Relaxed surfaces of K2Sn2O3 (I213)

Miller indices refer to the conventional cell with roughly a = 8.4 Å. A slab's termination, or an adsorbate's site, needn't be the most stable one. Unless it was free, the lattice is the bulk crystal's, which may come from another functional.

A (100) slab (12 K, 18 O and 12 Sn atoms), relaxed in r2SCAN with the first 14 atoms held:
42
Lattice="8.3617 0 0 0 8.3617 0 0 0 26.2306" pbc="T T F"
O 4.322 0 12.038
O 4.04 4.181 12.038
K 6.194 6.194 11.961
K 2.168 6.349 11.961
K 2.168 2.013 12.116
K 6.194 2.168 12.116
O 0 2.09 13.988
Sn 4.139 0.042 14.087
Sn 4.223 4.139 14.087
O 6.271 4.322 14.129
O 2.09 8.221 14.129
Sn 0.042 0.042 14.171
Sn 8.319 4.139 14.171
O 4.181 2.09 14.27
K 1.744 2.015 7.943
K 6.618 2.165 7.943
O 8.21 0.059 8.02
O 0.152 4.122 8.02
K 6.618 6.199 8.065
K 1.744 6.343 8.065
O 4.181 6.271 9.725
O 2.11 0.15 9.955
O 6.252 4.031 9.955
Sn 4.225 4.227 9.987
Sn 8.338 4.199 10.017
Sn 0.024 8.344 10.017
Sn 4.136 8.315 9.987
O 0 6.271 10.177
K 1.966 1.961 16.133
K 6.395 2.22 16.133
O 8.154 0.108 16.21
O 0.208 4.073 16.21
K 6.304 6.214 16.305
K 2.058 6.329 16.305
O 2.131 0.042 18.046
O 6.231 4.138 18.046
O 0 6.271 18.163
Sn 8.35 4.259 18.259
Sn 0.012 8.284 18.259
O 4.181 6.271 18.367
Sn 4.888 4.656 19.378
Sn 3.474 7.886 19.378

A (110) slab (16 K, 24 O and 16 Sn atoms), relaxed in r2SCAN with the first 22 atoms held:
56
Lattice="7.2415 0 0 -2.4138 13.6546 0 0 0 27.3852" pbc="T T F"
K 3.666 5.057 12.105
K -1.162 11.884 12.105
Sn 2.487 1.707 12.214
K 5.9 1.707 12.214
Sn -0.024 5.155 12.155
K 1.072 8.534 12.214
Sn 4.901 8.534 12.214
Sn 2.389 11.982 12.155
O 5.953 6.77 12.314
O 1.126 13.597 12.314
O 3.539 2.675 13.693
O -1.288 9.503 13.693
O 6.116 1.764 15.071
O 1.288 8.592 15.071
Sn 7.217 0.035 15.231
K 3.666 0.127 15.171
Sn 4.803 3.345 15.171
Sn 2.389 6.862 15.231
K -1.162 6.954 15.171
Sn -0.024 10.172 15.171
K 1.252 3.35 15.281
K 3.666 10.178 15.281
O 3.388 12.871 8.124
K 3.618 10.571 9.034
K 1.219 13.548 9.228
K 1.246 3.388 9.347
Sn 4.803 3.517 9.308
Sn -0.06 10.318 9.309
Sn 4.755 13.603 9.272
O 3.812 5.387 9.383
K -1.083 6.854 9.41
O -1.113 12.018 9.387
Sn 2.594 6.936 9.502
O 3.536 2.617 10.641
O -1.304 9.244 10.633
O 6.195 4.168 10.699
O 1.244 6.069 10.713
O 1.358 10.899 10.703
O 3.791 12.951 11.066
O 3.453 12.705 16.365
O 1.279 0.788 16.687
O 1.071 6.014 16.683
O 3.734 7.392 16.651
O -1.09 9.341 16.727
O 3.664 2.753 16.763
Sn -0.17 4.976 17.867
K 1.24 8.64 17.955
O 3.476 10.066 17.966
Sn 2.367 1.783 18.082
O 1.043 3.443 18.088
K 3.397 5.112 18.094
Sn 4.788 8.564 18.065
K 6.097 1.469 18.178
Sn 2.554 11.953 18.172
K -1.331 12 18.299
O 3.801 12.901 19.298

A (310) slab (16 K, 24 O and 16 Sn atoms), relaxed in r2SCAN with the first 22 atoms held:
56
Lattice="8.3617 0 0 -4.1809 13.221 0 0 0 26.3196" pbc="T T F"
O -0.141 8.594 11.134
O 0 2.117 11.179
K 2.168 3.917 11.697
O 2.09 10.621 11.662
K 6.194 3.868 11.844
Sn 0.042 10.523 11.822
Sn 4.139 10.604 11.849
O 4.322 12.56 12.456
Sn -0.042 1.295 13.064
Sn 4.223 1.376 13.091
K 2.013 8.031 13.068
K -2.013 7.982 13.216
O 6.271 1.278 13.251
O 4.181 9.782 13.734
O 4.04 3.305 13.779
O 0 10.049 13.823
O 6.271 5.333 14.306
K 2.168 11.85 14.341
Sn 4.223 5.235 14.466
Sn -0.042 5.315 14.493
K -2.168 11.801 14.489
O 0.141 7.272 15.101
K 6.231 5.459 7.983
K 2.143 5.469 8.12
O -0.061 6.993 8.641
O 0.038 0.494 8.75
O 4.264 7.318 8.721
K -1.997 8.872 8.995
Sn 0.077 2.407 9.078
O 2.083 2.914 9.125
Sn 4.092 2.661 9.219
K 2.05 8.826 9.173
O 4.428 4.573 9.892
K 1.949 0.076 10.373
K 6.451 0.051 10.442
Sn 4.191 6.531 10.543
Sn 0.042 6.593 10.582
O 2.115 6.528 10.759
O 4.137 1.771 11.111
K 6.156 2.769 15.602
K 2.281 2.543 15.718
Sn -0.088 9.25 15.71
Sn 4.222 9.385 15.744
O -2.127 9.108 15.807
O 4.135 11.428 16.187
O -0.17 4.621 16.521
O 4.282 4.819 16.506
K -2.059 6.585 16.879
O 2.19 0.021 16.982
K 2.05 6.449 16.982
O 4.328 1.991 17.44
Sn -3.844 12.708 17.646
Sn 3.938 0.127 17.972
Sn 0.133 3.593 18.226
O 2.08 3.917 18.199
Sn 4.135 3.873 18.328

A (301) slab (16 K, 24 O and 16 Sn atoms), relaxed in r2SCAN with the first 21 atoms held:
56
Lattice="8.3617 0 0 4.1809 13.221 0 0 0 26.8424" pbc="T T F"
O 4.04 1.983 11.746
K 6.194 3.917 12.309
K 2.168 4.064 12.358
O 6.271 10.443 12.363
Sn 8.319 10.63 12.381
Sn 4.223 10.604 12.461
O 4.181 12.605 12.935
O 4.322 5.949 13.068
O 8.362 12.515 13.202
Sn 4.223 1.295 13.676
Sn 8.319 1.269 13.756
O 6.271 1.456 13.774
K 10.53 7.834 13.779
K 6.194 7.982 13.828
O 4.04 9.916 14.391
O 2.09 5.155 15.007
Sn 4.139 5.342 15.025
K 6.194 11.85 14.953
K 10.53 11.997 15.002
Sn 8.404 5.315 15.105
O 8.362 7.316 15.579
O 8.445 3.645 8.01
K 6.565 5.215 8.524
K 1.787 5.357 8.571
O 8.197 7.301 9.34
Sn 8.335 2.722 9.708
K 10.122 9.108 9.656
Sn 4.276 2.708 9.78
K 6.606 9.279 9.766
O 6.275 2.613 9.968
O 4.1 4.732 10.235
O 8.571 11.043 10.49
O 8.421 4.566 10.85
K 6.479 13.165 11.049
K 6.142 0.091 11.092
Sn 4.138 6.574 11.091
Sn 8.417 6.579 11.185
O 10.496 6.88 11.21
O 0.205 0.513 15.685
O 4.188 7.226 15.925
Sn 8.337 9.301 15.948
O 6.363 9.34 16.222
Sn 4.272 9.265 16.314
K 6.251 2.538 16.391
K 2.058 2.654 16.421
O 8.182 4.925 17.131
O 6.215 0.037 17.426
K 2.062 6.479 17.517
K 6.372 6.798 17.517
Sn 8.314 0.144 17.688
O 8.318 2.132 18.12
O 4.073 1.893 18.319
Sn 8.802 13.166 18.558
O 2.153 4.122 18.782
Sn 8.394 3.957 18.939
Sn 3.504 3.125 19.811
